Relaxed structures from a DFT study of Ru on Rh's site at the 1/2⟨110⟩ edge dislocation in Rh (Fm-3m)

They can include metastable forms and reference structures, such as a clean host or a free molecule. Learned potentials proposed many of the starting structures, and made any amorphous part.

The defect in the dipole's cell (Rh743Ru), relaxed in PBEsol with the first 502 atoms held:
744
Lattice="41.6992 0 0 0.0692 26.1953 2.3156 0 0 9.2623" pbc="T T T"
Rh 16.78 1.034 0.742
Rh 36.153 1.019 0.745
Rh 14 1.176 0.719
Rh 11.214 1.309 0.691
Rh 22.491 7.32 0.716
Rh 25.157 7.276 0.715
Rh 27.825 7.275 0.715
Rh 30.493 7.317 0.715
Rh 19.832 7.403 0.717
Rh 33.156 7.396 0.716
Rh 17.188 7.516 0.725
Rh 35.806 7.503 0.72
Rh 38.43 7.634 0.739
Rh 25.084 0.738 0.801
Rh 27.861 0.737 0.801
Rh 22.314 0.795 0.788
Rh 30.628 0.792 0.788
Rh 19.55 0.901 0.766
Rh 33.389 0.894 0.767
Rh 14.578 7.658 0.751
Rh 12.017 7.824 0.811
Rh 41.007 7.792 0.788
Rh 1.848 7.905 0.868
Rh 4.384 7.889 0.949
Rh 9.481 7.899 0.9
Rh 6.939 7.875 0.963
Rh 7.033 3.547 1.344
Rh 12.718 3.399 1.441
Rh 1.308 3.503 1.411
Rh 9.903 3.521 1.391
Rh 4.162 3.551 1.354
Rh 23.942 16.073 1.432
Rh 26.51 16.068 1.42
Rh 29.078 16.066 1.433
Rh 23.738 2.932 1.529
Rh 26.478 2.904 1.532
Rh 29.216 2.93 1.529
Rh 20.998 3.008 1.517
Rh 31.953 3.004 1.519
Rh 18.252 3.119 1.499
Rh 34.696 3.109 1.502
Rh 37.447 3.234 1.481
Rh 15.493 3.253 1.474
Rh 40.213 3.371 1.452
Rh 21.224 9.548 1.485
Rh 23.859 9.484 1.477
Rh 26.498 9.463 1.474
Rh 29.138 9.481 1.477
Rh 31.776 9.541 1.483
Rh 18.597 9.649 1.496
Rh 34.407 9.638 1.492
Rh 15.987 9.783 1.515
Rh 37.022 9.764 1.509
Rh 13.395 9.936 1.548
Rh 21.361 16.123 1.467
Rh 31.661 16.115 1.47
Rh 34.248 16.243 1.51
Rh 18.775 16.253 1.508
Rh 16.181 16.405 1.539
Rh 10.809 10.058 1.59
Rh 13.569 16.535 1.557
Rh 5.607 5.671 1.94
Rh 2.731 5.662 2.002
Rh 8.459 5.662 1.965
Rh 11.401 5.601 2.108
Rh 25.235 18.293 2.093
Rh 27.79 18.286 2.097
Rh 16.992 5.339 2.244
Rh 35.967 5.327 2.25
Rh 14.24 5.472 2.208
Rh 38.702 5.452 2.223
Rh 41.498 5.583 2.156
Rh 22.575 11.704 2.241
Rh 25.194 11.664 2.229
Rh 27.812 11.662 2.229
Rh 30.432 11.698 2.241
Rh 22.695 18.273 2.163
Rh 30.329 18.262 2.172
Rh 20.159 18.365 2.249
Rh 22.426 5.138 2.272
Rh 25.132 5.09 2.277
Rh 27.836 5.09 2.277
Rh 30.541 5.136 2.273
Rh 19.714 5.225 2.262
Rh 33.25 5.219 2.264
Rh 19.958 11.789 2.258
Rh 33.052 11.78 2.257
Rh 17.351 11.916 2.278
Rh 35.662 11.901 2.276
Rh 14.754 12.065 2.305
Rh 12.157 12.201 2.336
Rh 32.866 18.359 2.256
Rh 17.592 18.531 2.305
Rh 14.976 18.669 2.328
Rh 18.145 25.012 2.33
Rh 34.92 25 2.33
Rh 15.367 25.154 2.306
Rh 12.598 25.284 2.283
Rh 23.721 24.787 2.385
Rh 26.539 24.764 2.396
Rh 29.353 24.784 2.384
Rh 20.931 24.876 2.357
Rh 32.139 24.871 2.355
Rh 15.391 1.105 3.046
Rh 37.538 1.086 3.05
Rh 12.607 1.247 3.021
Rh 9.82 1.358 2.991
Rh 23.824 7.293 3.031
Rh 26.491 7.27 3.03
Rh 29.16 7.291 3.031
Rh 21.16 7.357 3.032
Rh 31.826 7.352 3.031
Rh 34.484 7.447 3.033
Rh 18.507 7.456 3.035
Rh 15.878 7.583 3.05
Rh 37.122 7.566 3.042
Rh 21.312 13.932 3.018
Rh 23.912 13.874 2.99
Rh 26.507 13.86 2.98
Rh 29.102 13.869 2.991
Rh 31.704 13.924 3.019
Rh 34.305 14.039 3.05
Rh 26.473 0.73 3.118
Rh 20.932 0.843 3.093
Rh 23.698 0.76 3.112
Rh 29.246 0.758 3.112
Rh 32.009 0.839 3.093
Rh 18.166 0.966 3.069
Rh 34.77 0.955 3.071
Rh 13.291 7.742 3.093
Rh 39.725 7.71 3.074
Rh 0.58 7.864 3.14
Rh 18.713 14.05 3.051
Rh 16.117 14.2 3.079
Rh 13.514 14.338 3.102
Rh 16.527 20.783 3.133
Rh 13.798 20.905 3.111
Rh 3.115 7.908 3.229
Rh 10.748 7.88 3.169
Rh 19.302 20.645 3.183
Rh 33.753 20.635 3.176
Rh 5.66 7.875 3.282
Rh 8.213 7.888 3.255
Rh 22.202 20.537 3.324
Rh 30.872 20.53 3.307
Rh 25.11 20.503 3.421
Rh 27.954 20.499 3.417
Rh 2.727 3.541 3.696
Rh 5.598 3.55 3.658
Rh 8.47 3.543 3.677
Rh 11.318 3.47 3.736
Rh 25.227 16.07 3.738
Rh 27.792 16.065 3.739
Rh 25.108 2.911 3.847
Rh 27.847 2.91 3.847
Rh 22.369 2.965 3.84
Rh 30.584 2.962 3.841
Rh 19.627 3.06 3.824
Rh 33.324 3.054 3.827
Rh 16.875 3.184 3.803
Rh 36.07 3.17 3.808
Rh 14.108 3.325 3.774
Rh 38.828 3.302 3.783
Rh 41.604 3.441 3.75
Rh 22.541 9.511 3.796
Rh 25.179 9.468 3.791
Rh 27.818 9.467 3.79
Rh 30.457 9.506 3.795
Rh 19.909 9.594 3.805
Rh 33.093 9.586 3.803
Rh 17.29 9.713 3.82
Rh 35.717 9.698 3.815
Rh 38.323 9.835 3.837
Rh 14.689 9.859 3.846
Rh 22.653 16.088 3.763
Rh 30.368 16.08 3.765
Rh 20.069 16.18 3.804
Rh 32.954 16.171 3.806
Rh 17.48 16.331 3.841
Rh 12.102 10.006 3.884
Rh 9.517 10.087 3.924
Rh 14.877 16.474 3.865
Rh 20.824 22.717 3.941
Rh 32.239 22.713 3.938
Rh 18.038 22.864 3.904
Rh 15.274 23.003 3.876
Rh 23.664 22.631 3.999
Rh 26.537 22.621 4.026
Rh 29.408 22.625 3.994
Rh 9.921 5.642 4.338
Rh 4.181 5.672 4.271
Rh 7.027 5.668 4.258
Rh 1.252 5.631 4.398
Rh 23.962 18.278 4.437
Rh 26.513 18.297 4.4
Rh 29.061 18.266 4.444
Rh 15.623 5.404 4.545
Rh 12.839 5.542 4.488
Rh 40.089 5.519 4.515
Rh 26.503 11.659 4.543
Rh 21.428 18.301 4.524
Rh 31.596 18.293 4.532
Rh 23.779 5.109 4.591
Rh 26.484 5.084 4.593
Rh 29.188 5.107 4.591
Rh 21.071 5.178 4.583
Rh 31.895 5.173 4.585
Rh 18.355 5.279 4.57
Rh 34.607 5.27 4.573
Rh 37.33 5.388 4.554
Rh 21.266 11.741 4.565
Rh 23.885 11.679 4.55
Rh 29.122 11.675 4.55
Rh 31.743 11.733 4.564
Rh 18.653 11.848 4.583
Rh 34.359 11.836 4.581
Rh 16.052 11.989 4.606
Rh 13.456 12.138 4.636
Rh 18.882 18.449 4.597
Rh 16.289 18.604 4.635
Rh 16.755 25.083 4.633
Rh 13.981 25.221 4.61
Rh 22.324 24.823 4.688
Rh 25.126 24.769 4.709
Rh 27.951 24.767 4.708
Rh 30.748 24.82 4.686
Rh 19.538 24.941 4.658
Rh 33.53 24.933 4.658
Rh 11.214 1.309 5.322
Rh 22.491 7.32 5.347
Rh 25.157 7.276 5.346
Rh 27.825 7.275 5.346
Rh 30.493 7.317 5.347
Rh 19.832 7.403 5.348
Rh 33.156 7.396 5.347
Rh 22.613 13.896 5.318
Rh 25.21 13.864 5.298
Rh 27.803 13.86 5.298
Rh 30.403 13.889 5.319
Rh 20.012 13.984 5.35
Rh 25.084 0.738 5.432
Rh 27.861 0.737 5.432
Rh 22.314 0.795 5.419
Rh 30.628 0.792 5.419
Rh 19.55 0.901 5.397
Rh 33.389 0.894 5.398
Rh 16.78 1.034 5.373
Rh 36.153 1.019 5.376
Rh 14 1.176 5.35
Rh 17.188 7.516 5.356
Rh 35.806 7.503 5.351
Rh 38.43 7.634 5.37
Rh 14.578 7.658 5.382
Rh 12.017 7.824 5.443
Rh 41.007 7.792 5.419
Rh 33.005 13.975 5.351
Rh 17.415 14.124 5.381
Rh 14.817 14.272 5.407
Rh 15.16 20.847 5.436
Rh 1.848 7.905 5.5
Rh 9.481 7.899 5.531
Rh 32.336 20.574 5.542
Rh 17.906 20.715 5.468
Rh 4.384 7.889 5.58
Rh 6.939 7.875 5.594
Rh 20.728 20.582 5.555
Rh 23.672 20.511 5.707
Rh 26.531 20.5 5.743
Rh 29.397 20.505 5.696
Rh 1.308 3.503 6.042
Rh 7.033 3.547 5.975
Rh 9.903 3.521 6.022
Rh 4.162 3.551 5.985
Rh 20.998 3.008 6.148
Rh 18.252 3.119 6.13
Rh 34.696 3.109 6.133
Rh 37.447 3.234 6.112
Rh 15.493 3.252 6.105
Rh 12.718 3.399 6.072
Rh 40.213 3.371 6.083
Rh 21.224 9.548 6.116
Rh 23.859 9.484 6.108
Rh 26.498 9.463 6.105
Rh 29.138 9.481 6.108
Rh 31.776 9.541 6.114
Rh 18.597 9.649 6.127
Rh 34.407 9.638 6.123
Rh 15.987 9.783 6.147
Rh 37.022 9.764 6.14
Rh 21.361 16.123 6.098
Rh 23.942 16.073 6.063
Rh 26.51 16.068 6.051
Rh 29.078 16.066 6.064
Rh 31.661 16.115 6.101
Rh 34.248 16.243 6.141
Rh 18.775 16.253 6.139
Rh 23.738 2.932 6.16
Rh 26.478 2.904 6.163
Rh 29.216 2.93 6.161
Rh 31.953 3.004 6.15
Rh 13.395 9.936 6.179
Rh 10.809 10.058 6.221
Rh 16.181 16.405 6.17
Rh 13.569 16.535 6.188
Rh 19.427 22.79 6.237
Rh 33.633 22.782 6.235
Rh 16.654 22.935 6.205
Rh 13.897 23.066 6.181
Rh 25.101 22.624 6.336
Rh 27.972 22.62 6.333
Rh 22.235 22.659 6.284
Rh 30.832 22.655 6.279
Rh 2.731 5.662 6.633
Rh 5.607 5.671 6.571
Rh 8.459 5.662 6.597
Rh 11.401 5.601 6.739
Rh 25.235 18.293 6.724
Rh 27.79 18.286 6.728
Rh 14.24 5.472 6.839
Rh 41.498 5.583 6.787
Rh 22.695 18.273 6.794
Rh 30.329 18.262 6.803
Rh 22.426 5.138 6.903
Rh 25.132 5.09 6.908
Rh 27.836 5.09 6.908
Rh 30.541 5.136 6.904
Rh 19.714 5.225 6.893
Rh 33.25 5.219 6.895
Rh 16.992 5.339 6.875
Rh 35.967 5.327 6.881
Rh 38.702 5.452 6.854
Rh 22.575 11.704 6.872
Rh 25.194 11.664 6.86
Rh 27.812 11.662 6.861
Rh 30.432 11.698 6.872
Rh 19.958 11.789 6.889
Rh 33.052 11.78 6.888
Rh 17.351 11.916 6.909
Rh 35.662 11.901 6.907
Rh 14.754 12.065 6.936
Rh 20.159 18.365 6.88
Rh 32.866 18.359 6.887
Rh 17.592 18.531 6.936
Rh 15.367 25.154 6.937
Rh 12.598 25.284 6.914
Rh 12.157 12.201 6.967
Rh 14.976 18.669 6.959
Rh 23.721 24.787 7.016
Rh 26.539 24.764 7.027
Rh 29.353 24.784 7.015
Rh 20.931 24.876 6.988
Rh 32.139 24.871 6.986
Rh 18.145 25.012 6.961
Rh 34.92 25 6.961
Rh 9.82 1.358 7.622
Rh 21.312 13.932 7.649
Rh 23.912 13.874 7.621
Rh 26.507 13.86 7.611
Rh 29.102 13.869 7.622
Rh 31.704 13.924 7.65
Rh 26.473 0.73 7.749
Rh 20.932 0.843 7.724
Rh 23.698 0.76 7.743
Rh 29.246 0.758 7.742
Rh 32.009 0.839 7.724
Rh 18.166 0.966 7.7
Rh 34.77 0.955 7.702
Rh 15.391 1.105 7.677
Rh 37.538 1.086 7.681
Rh 12.607 1.247 7.652
Rh 23.824 7.293 7.662
Rh 26.491 7.27 7.661
Rh 29.16 7.291 7.662
Rh 21.16 7.357 7.663
Rh 31.826 7.352 7.662
Rh 34.484 7.447 7.663
Rh 18.507 7.456 7.666
Rh 15.878 7.583 7.681
Rh 37.122 7.566 7.673
Rh 13.291 7.742 7.723
Rh 39.725 7.71 7.705
Rh 34.305 14.039 7.682
Rh 18.713 14.05 7.682
Rh 16.117 14.2 7.711
Rh 13.514 14.338 7.733
Rh 13.798 20.905 7.742
Rh 0.58 7.864 7.771
Rh 10.748 7.88 7.8
Rh 19.302 20.645 7.814
Rh 33.753 20.635 7.808
Rh 16.527 20.783 7.764
Rh 3.115 7.909 7.86
Rh 5.66 7.875 7.913
Rh 8.213 7.888 7.885
Rh 30.872 20.53 7.938
Rh 22.202 20.537 7.955
Rh 27.955 20.499 8.048
Rh 25.11 20.503 8.052
Rh 2.727 3.541 8.327
Rh 5.598 3.55 8.288
Rh 8.47 3.543 8.308
Rh 16.874 3.183 8.434
Rh 36.07 3.17 8.439
Rh 14.108 3.325 8.405
Rh 38.828 3.302 8.414
Rh 41.604 3.441 8.381
Rh 11.318 3.469 8.366
Rh 22.541 9.511 8.427
Rh 25.179 9.468 8.421
Rh 27.818 9.467 8.421
Rh 30.457 9.506 8.426
Rh 19.909 9.594 8.436
Rh 33.093 9.586 8.434
Rh 35.717 9.698 8.446
Rh 22.653 16.088 8.394
Rh 25.227 16.07 8.369
Rh 27.792 16.065 8.37
Rh 30.368 16.08 8.396
Rh 20.069 16.18 8.434
Rh 32.954 16.171 8.437
Rh 25.108 2.911 8.478
Rh 27.847 2.91 8.478
Rh 22.369 2.965 8.471
Rh 30.584 2.962 8.472
Rh 19.627 3.06 8.455
Rh 33.324 3.054 8.457
Rh 17.29 9.713 8.451
Rh 38.323 9.835 8.468
Rh 14.689 9.859 8.477
Rh 12.102 10.006 8.515
Rh 17.48 16.331 8.471
Rh 14.877 16.474 8.496
Rh 18.038 22.864 8.535
Rh 15.274 23.003 8.507
Rh 9.517 10.087 8.555
Rh 23.664 22.631 8.631
Rh 29.408 22.625 8.625
Rh 20.824 22.717 8.572
Rh 32.239 22.713 8.569
Rh 26.537 22.621 8.657
Rh 4.181 5.672 8.902
Rh 7.027 5.668 8.889
Rh 1.251 5.631 9.029
Rh 9.921 5.642 8.969
Rh 26.513 18.297 9.031
Rh 12.839 5.542 9.119
Rh 40.089 5.519 9.145
Rh 23.962 18.278 9.068
Rh 29.061 18.266 9.075
Rh 23.779 5.109 9.221
Rh 26.484 5.084 9.224
Rh 29.188 5.107 9.222
Rh 21.071 5.178 9.214
Rh 31.895 5.173 9.216
Rh 18.355 5.279 9.201
Rh 34.607 5.27 9.204
Rh 15.623 5.404 9.176
Rh 37.33 5.388 9.185
Rh 21.266 11.741 9.196
Rh 23.885 11.679 9.181
Rh 26.503 11.659 9.174
Rh 29.122 11.675 9.181
Rh 31.743 11.733 9.195
Rh 18.653 11.848 9.214
Rh 34.359 11.836 9.212
Rh 16.052 11.989 9.237
Rh 21.428 18.301 9.155
Rh 31.596 18.293 9.163
Rh 18.882 18.449 9.228
Rh 13.981 25.221 9.241
Rh 13.456 12.138 9.266
Rh 16.289 18.604 9.266
Rh 22.324 24.823 9.319
Rh 25.126 24.769 9.34
Rh 27.95 24.767 9.339
Rh 30.748 24.82 9.317
Rh 19.538 24.941 9.289
Rh 33.53 24.933 9.288
Rh 16.755 25.083 9.264
Rh 22.613 13.896 9.949
Rh 25.21 13.864 9.928
Rh 27.803 13.861 9.929
Rh 30.403 13.889 9.95
Rh 20.012 13.984 9.981
Rh 33.005 13.975 9.982
Rh 17.415 14.124 10.012
Rh 14.817 14.272 10.038
Rh 17.906 20.715 10.099
Rh 15.16 20.847 10.066
Rh 20.728 20.582 10.186
Rh 32.336 20.574 10.173
Rh 23.673 20.511 10.338
Rh 29.397 20.505 10.327
Rh 26.531 20.5 10.374
Rh 16.654 22.935 10.836
Rh 13.897 23.066 10.812
Rh 22.235 22.659 10.915
Rh 30.833 22.655 10.91
Rh 19.427 22.79 10.867
Rh 33.633 22.782 10.866
Rh 25.101 22.624 10.966
Rh 27.972 22.619 10.964
Rh 38.925 1.153 0.724
Rh 0.006 1.285 0.7
Rh 2.791 1.379 0.671
Rh 5.601 1.407 0.656
Rh 8.422 1.389 0.664
Rh 39.62 9.911 1.538
Rh 36.845 16.39 1.54
Rh 0.509 10.043 1.577
Rh 3.093 10.104 1.614
Rh 5.663 10.102 1.631
Rh 8.229 10.1 1.623
Rh 39.459 16.519 1.558
Rh 0.389 16.62 1.568
Rh 10.94 16.633 1.567
Rh 3.026 16.683 1.569
Rh 5.664 16.709 1.578
Rh 8.303 16.692 1.575
Rh 7.062 25.436 2.25
Rh 38.263 12.043 2.299
Rh 40.861 12.18 2.328
Rh 35.438 18.519 2.308
Rh 38.057 18.653 2.33
Rh 1.673 18.846 2.347
Rh 12.33 18.78 2.334
Rh 40.705 18.763 2.338
Rh 4.328 18.892 2.347
Rh 7.001 18.897 2.339
Rh 9.669 18.858 2.335
Rh 37.693 25.135 2.309
Rh 40.459 25.262 2.287
Rh 1.52 25.368 2.266
Rh 4.286 25.43 2.251
Rh 9.834 25.385 2.261
Rh 1.765 12.274 2.36
Rh 4.365 12.309 2.384
Rh 6.959 12.307 2.386
Rh 9.556 12.281 2.368
Rh 40.315 1.221 3.028
Rh 1.398 1.339 3.001
Rh 4.191 1.401 2.977
Rh 7.014 1.404 2.972
Rh 36.904 14.183 3.077
Rh 39.508 14.319 3.098
Rh 0.421 14.423 3.115
Rh 10.9 14.44 3.119
Rh 3.044 14.494 3.131
Rh 5.665 14.508 3.138
Rh 8.281 14.497 3.134
Rh 36.521 20.767 3.131
Rh 39.246 20.886 3.112
Rh 0.258 20.988 3.097
Rh 2.967 21.046 3.1
Rh 11.084 21.004 3.098
Rh 5.673 21.088 3.088
Rh 8.375 21.067 3.092
Rh 35.545 16.317 3.842
Rh 1.568 23.197 3.843
Rh 9.782 23.215 3.841
Rh 4.303 23.254 3.836
Rh 7.042 23.262 3.836
Rh 40.915 9.982 3.872
Rh 1.802 10.085 3.913
Rh 4.379 10.106 3.942
Rh 6.945 10.101 3.946
Rh 38.149 16.457 3.865
Rh 12.256 16.589 3.878
Rh 40.773 16.573 3.879
Rh 1.712 16.669 3.889
Rh 4.34 16.713 3.894
Rh 6.983 16.705 3.892
Rh 9.622 16.668 3.887
Rh 35.019 22.852 3.903
Rh 37.779 22.986 3.877
Rh 12.523 23.124 3.855
Rh 40.527 23.104 3.858
Rh 36.964 11.97 4.602
Rh 39.562 12.115 4.629
Rh 34.147 18.441 4.602
Rh 36.741 18.589 4.638
Rh 13.654 18.728 4.647
Rh 39.375 18.711 4.649
Rh 36.308 25.069 4.635
Rh 39.077 25.2 4.614
Rh 0.14 25.319 4.591
Rh 11.216 25.34 4.586
Rh 2.902 25.404 4.572
Rh 5.673 25.44 4.564
Rh 8.449 25.417 4.569
Rh 0.464 12.236 4.66
Rh 10.856 12.248 4.668
Rh 3.066 12.3 4.689
Rh 5.662 12.311 4.703
Rh 8.256 12.3 4.695
Rh 0.348 18.809 4.651
Rh 11.002 18.823 4.65
Ru 3 18.874 4.651
Rh 5.655 18.901 4.652
Rh 8.34 18.883 4.651
Rh 0.006 1.285 5.331
Rh 2.791 1.378 5.303
Rh 5.601 1.407 5.287
Rh 8.42 1.388 5.295
Rh 38.926 1.153 5.355
Rh 35.604 14.11 5.38
Rh 38.204 14.253 5.404
Rh 12.208 14.395 5.426
Rh 40.814 14.379 5.423
Rh 1.734 14.468 5.439
Rh 9.59 14.474 5.443
Rh 37.886 20.829 5.435
Rh 40.606 20.94 5.419
Rh 1.622 21.016 5.407
Rh 9.729 21.041 5.409
Rh 12.44 20.958 5.419
Rh 4.311 21.066 5.402
Rh 7.021 21.082 5.405
Rh 4.353 14.509 5.451
Rh 6.971 14.509 5.453
Rh 35.145 20.702 5.464
Rh 39.62 9.91 6.169
Rh 0.509 10.044 6.208
Rh 3.093 10.103 6.246
Rh 36.845 16.39 6.171
Rh 39.458 16.519 6.188
Rh 0.386 16.618 6.2
Rh 10.94 16.633 6.198
Rh 3.026 16.697 6.196
Rh 5.667 16.706 6.21
Rh 8.304 16.692 6.205
Rh 36.4 22.92 6.205
Rh 39.154 23.047 6.182
Rh 0.195 23.159 6.167
Rh 2.936 23.232 6.154
Rh 8.412 23.245 6.153
Rh 11.152 23.174 6.163
Rh 5.677 23.271 6.151
Rh 5.663 10.103 6.263
Rh 8.229 10.099 6.254
Rh 38.263 12.043 6.93
Rh 35.438 18.519 6.94
Rh 37.693 25.135 6.94
Rh 40.457 25.264 6.919
Rh 1.52 25.368 6.896
Rh 4.286 25.429 6.882
Rh 7.064 25.437 6.881
Rh 9.834 25.385 6.892
Rh 40.862 12.181 6.959
Rh 1.765 12.275 6.991
Rh 4.365 12.309 7.014
Rh 6.959 12.308 7.017
Rh 9.555 12.281 6.999
Rh 38.057 18.653 6.961
Rh 1.673 18.847 6.956
Rh 12.33 18.78 6.965
Rh 40.705 18.763 6.964
Rh 4.328 18.893 6.956
Rh 7.001 18.898 6.964
Rh 9.669 18.858 6.966
Rh 1.397 1.34 7.632
Rh 4.191 1.401 7.608
Rh 7.014 1.404 7.604
Rh 40.315 1.221 7.659
Rh 36.904 14.183 7.708
Rh 39.508 14.319 7.729
Rh 0.424 14.428 7.747
Rh 39.247 20.887 7.742
Rh 0.262 20.986 7.729
Rh 11.083 21.003 7.729
Rh 2.967 21.059 7.727
Rh 5.67 21.086 7.719
Rh 8.374 21.067 7.722
Rh 10.9 14.44 7.75
Rh 3.044 14.487 7.765
Rh 5.662 14.513 7.77
Rh 8.281 14.497 7.765
Rh 36.521 20.767 7.762
Rh 40.914 9.983 8.503
Rh 1.802 10.084 8.544
Rh 35.545 16.318 8.473
Rh 38.149 16.457 8.497
Rh 12.256 16.589 8.509
Rh 40.772 16.574 8.509
Rh 1.707 16.659 8.516
Rh 4.345 16.703 8.521
Rh 6.984 16.706 8.523
Rh 9.623 16.668 8.518
Rh 35.019 22.852 8.534
Rh 37.779 22.985 8.508
Rh 12.523 23.124 8.487
Rh 40.527 23.104 8.489
Rh 1.567 23.199 8.473
Rh 9.782 23.215 8.472
Rh 4.304 23.256 8.466
Rh 7.042 23.262 8.466
Rh 4.38 10.106 8.573
Rh 6.945 10.101 8.577
Rh 36.964 11.971 9.233
Rh 34.145 18.441 9.233
Rh 39.076 25.2 9.245
Rh 0.14 25.319 9.223
Rh 11.216 25.34 9.218
Rh 2.901 25.407 9.202
Rh 5.673 25.44 9.195
Rh 8.45 25.417 9.201
Rh 39.562 12.115 9.259
Rh 0.464 12.236 9.291
Rh 10.856 12.248 9.299
Rh 3.066 12.296 9.321
Rh 5.662 12.312 9.334
Rh 8.256 12.3 9.326
Rh 36.742 18.589 9.269
Rh 13.656 18.728 9.279
Rh 39.378 18.711 9.28
Rh 0.33 18.808 9.283
Rh 11.001 18.823 9.282
Rh 3 18.874 9.283
Rh 5.673 18.901 9.283
Rh 8.336 18.883 9.282
Rh 36.308 25.068 9.266
Rh 35.605 14.11 10.011
Rh 38.205 14.253 10.035
Rh 1.615 21.025 10.043
Rh 9.729 21.04 10.04
Rh 12.44 20.958 10.05
Rh 4.319 21.076 10.038
Rh 7.022 21.082 10.036
Rh 12.208 14.395 10.057
Rh 40.814 14.379 10.054
Rh 1.733 14.466 10.071
Rh 4.354 14.507 10.084
Rh 6.972 14.509 10.085
Rh 9.59 14.474 10.074
Rh 35.146 20.702 10.095
Rh 37.886 20.829 10.066
Rh 40.605 20.939 10.051
Rh 36.401 22.92 10.836
Rh 39.154 23.047 10.814
Rh 0.199 23.155 10.797
Rh 2.936 23.238 10.782
Rh 8.412 23.245 10.784
Rh 11.152 23.174 10.794
Rh 5.672 23.266 10.782
